Relaxed surfaces of MnCu3Pt4 (R-3m)

Miller indices refer to the conventional cell with roughly a = 5.4 Å, c = 13.0 Å. A slab's termination, or an adsorbate's site, needn't be the most stable one. Unless it was free, the lattice is the bulk crystal's, which may come from another functional.

A (10-11) slab (12 Cu, 4 Mn and 16 Pt atoms), relaxed in r2SCAN with the first 16 atoms held:
32
Lattice="5.4976 0 0 0 9.1033 0 0 0 20.9735" pbc="T T F"
Mn 0 2.943 5.686
Mn 2.749 7.495 5.686
Pt 1.366 0.679 5.943
Pt 4.132 0.679 5.943
Cu 2.749 2.907 5.927
Pt 1.383 5.231 5.943
Pt 4.115 5.231 5.943
Cu 0 7.459 5.927
Cu 1.374 2.062 8.121
Cu 4.123 2.062 8.121
Pt 0 4.337 8.121
Pt 2.749 4.337 8.121
Cu 1.374 6.613 8.121
Cu 4.123 6.613 8.121
Pt 0 8.889 8.121
Pt 2.749 8.889 8.121
Cu 0 1.205 10.336
Pt 1.377 3.495 10.341
Pt 4.121 3.495 10.341
Cu 2.749 5.757 10.336
Pt 1.372 8.047 10.341
Pt 4.126 8.047 10.341
Mn 2.749 1.208 10.387
Mn 0 5.759 10.387
Pt 0 2.596 12.511
Pt 2.749 2.588 12.549
Pt 0 7.14 12.549
Pt 2.749 7.148 12.511
Cu 1.36 0.352 12.589
Cu 4.138 0.352 12.589
Cu 1.389 4.903 12.589
Cu 4.109 4.903 12.589

A (10-11) slab (12 Cu, 4 Mn and 16 Pt atoms), relaxed in r2SCAN with the first 16 atoms held:
32
Lattice="5.4976 0 0 0 9.1033 0 0 0 20.9735" pbc="T T F"
Cu 1.361 0.367 5.884
Cu 4.137 0.367 5.884
Pt 0 2.613 5.948
Pt 2.749 2.598 5.926
Cu 1.388 4.919 5.884
Cu 4.11 4.919 5.884
Pt 0 7.15 5.926
Pt 2.749 7.164 5.948
Cu 0 1.231 8.121
Mn 2.749 1.231 8.121
Pt 1.374 3.507 8.121
Pt 4.123 3.507 8.121
Mn 0 5.783 8.121
Cu 2.749 5.783 8.121
Pt 1.374 8.059 8.121
Pt 4.123 8.059 8.121
Cu 1.37 2.087 10.343
Cu 4.128 2.087 10.343
Pt 2.749 4.35 10.335
Cu 1.379 6.639 10.343
Cu 4.119 6.639 10.343
Pt 0 8.901 10.335
Pt 0 4.33 10.367
Pt 2.749 8.882 10.367
Pt 1.362 0.701 12.52
Pt 4.135 0.701 12.52
Cu 2.749 2.927 12.538
Pt 1.386 5.253 12.52
Pt 4.111 5.253 12.52
Cu 0 7.479 12.538
Mn 0 2.965 12.795
Mn 2.749 7.516 12.795

A (10-11) slab with F added as an adsorbate (24 Cu, 1 F, 8 Mn and 32 Pt atoms, net moment 0.1 μB), relaxed in r2SCAN with the first 32 atoms held:
65
Lattice="5.4976 9.1033 0 -5.4976 9.1033 0 0 0 20.9735" pbc="T T F"
Pt 0 2.613 5.948
Cu -1.388 4.919 5.884
Cu 1.388 4.919 5.884
Pt 0 7.15 5.926
Pt -2.749 7.164 5.948
Pt 2.749 7.164 5.948
Cu -4.137 9.471 5.884
Cu -1.361 9.471 5.884
Cu 1.361 9.471 5.884
Cu 4.137 9.471 5.884
Pt -2.749 11.701 5.926
Pt 0 11.716 5.948
Pt 2.749 11.701 5.926
Cu -1.388 14.022 5.884
Cu 1.388 14.022 5.884
Pt 0 16.253 5.926
Cu 0 1.231 8.121
Pt -1.374 3.507 8.121
Pt 1.374 3.507 8.121
Cu -2.749 5.783 8.121
Mn 0 5.783 8.121
Cu 2.749 5.783 8.121
Pt -4.123 8.059 8.121
Pt -1.374 8.059 8.121
Pt 1.374 8.059 8.121
Pt 4.123 8.059 8.121
Mn -2.749 10.335 8.121
Cu 0 10.335 8.121
Mn 2.749 10.335 8.121
Pt -1.374 12.611 8.121
Pt 1.374 12.611 8.121
Mn 0 14.886 8.121
Cu -1.381 6.638 10.342
Cu 1.381 6.638 10.342
Pt 0 8.902 10.324
Cu -4.127 11.19 10.342
Cu 4.127 11.19 10.342
Pt -2.746 13.453 10.328
Pt 2.747 13.453 10.328
Cu -1.373 15.739 10.337
Cu 1.374 15.739 10.337
Pt 0 18.006 10.328
Pt 0 4.329 10.363
Pt -2.751 8.886 10.358
Pt 2.751 8.886 10.358
Cu -1.359 11.195 10.361
Cu 1.359 11.195 10.361
Pt 0 13.427 10.381
Pt -1.384 5.241 12.513
Pt 1.384 5.241 12.512
Cu 0 7.463 12.527
Pt -4.135 9.798 12.514
Pt -1.361 9.773 12.509
Pt 1.36 9.774 12.509
Pt 4.135 9.799 12.514
Cu -2.749 12.019 12.51
Cu 2.748 12.019 12.511
Pt -1.391 14.372 12.504
Pt 1.391 14.371 12.504
Cu 0 16.587 12.534
Mn 0.001 2.957 12.806
Mn -2.748 7.512 12.802
Mn 2.748 7.513 12.803
Mn -0.001 12.071 13.024
F -0.013 12.145 14.813
